Relaxed structures: P213 CoSi(100) on P4/nmm BaZrN2(001)

1 cell of CoSi(100) on 1 of BaZrN2(001), with [001] along [100]; the film is strained by −4.9% and −4.9% in the plane and +4.8% along its normal. The learned potential PET-MAD placed the film on the substrate, for up to three pairs of terminations. DFT then relaxed up to 6 Å on each side of the interface, with the rest of the substrate held and the rest of the film rigid, and the same atoms of each slab alone.

The interface (6 Ba, 12 Co, 12 N, 12 Si and 6 Zr atoms), relaxed in r2SCAN+rVV10:
48
Lattice="4.1627 0 0 0 4.1627 0 0 0 50.4" pbc="T T F"
Ba 0.007 2.078 6.678
N 2.077 4.157 7.026
Zr 2.082 4.161 9.002
N 2.081 2.079 9.739
N 0.002 4.159 9.736
Zr 0 2.081 10.459
N 0 2.081 12.449
Ba 2.081 0 12.631
Ba 0 2.081 15.176
N 2.081 0 15.359
Zr 2.081 0 17.351
N 0 0 18.085
N 2.081 2.081 18.085
Zr 0 2.081 18.819
N 0 2.081 20.81
Ba 2.081 0 20.993
Ba 0 2.081 23.538
N 2.081 0 23.721
Zr 2.079 4.159 25.704
N 2.079 2.077 26.45
N 4.156 4.158 26.426
Zr 0.005 2.076 27.183
N 0.046 2.072 29.187
Ba 2.043 4.154 29.295
Si 4.114 2.113 31.007
Co 3.412 0.021 31.68
Co 2.142 2.047 32.342
Si 1.296 4.086 32.367
Co 0.11 1.201 33.817
Si 3.425 3.282 33.776
Si 2.17 1.213 34.613
Co 1.315 3.246 34.721
Co 3.378 4.099 36.034
Si 0.067 1.978 36.085
Si 1.328 4.071 36.941
Co 2.181 2.026 36.998
Co 0.095 1.169 38.326
Si 3.402 3.292 38.387
Si 2.143 1.215 39.226
Co 1.297 3.256 39.273
Si 0.067 1.992 40.65
Co 3.375 4.111 40.571
Co 2.175 2.026 41.498
Si 1.334 4.061 41.525
Co 0.051 1.175 42.794
Si 3.373 3.284 43.036
Co 1.301 3.236 43.717
Si 2.115 1.158 43.792

The strained slab of P213 CoSi(100) alone (12 Co and 12 Si atoms), relaxed in r2SCAN+rVV10:
24
Lattice="4.1627 0 0 0 4.1627 0 0 0 25.6" pbc="T T F"
Si 0.025 2.064 6.641
Co 3.375 4.152 6.694
Si 1.292 4.093 7.394
Co 2.122 2.043 7.613
Co 0.084 1.192 8.898
Si 3.4 3.316 8.911
Si 2.136 1.219 9.79
Co 1.279 3.261 9.847
Si 0.053 1.986 11.227
Co 3.37 4.106 11.169
Co 2.167 2.029 12.135
Si 1.314 4.073 12.078
Co 0.08 1.171 13.463
Si 3.388 3.294 13.524
Si 2.128 1.218 14.363
Co 1.282 3.259 14.41
Co 3.36 4.114 15.708
Si 0.052 1.994 15.787
Co 2.161 2.029 16.635
Si 1.319 4.064 16.662
Co 0.037 1.178 17.931
Si 3.359 3.286 18.173
Si 2.1 1.161 18.929
Co 1.286 3.238 18.854
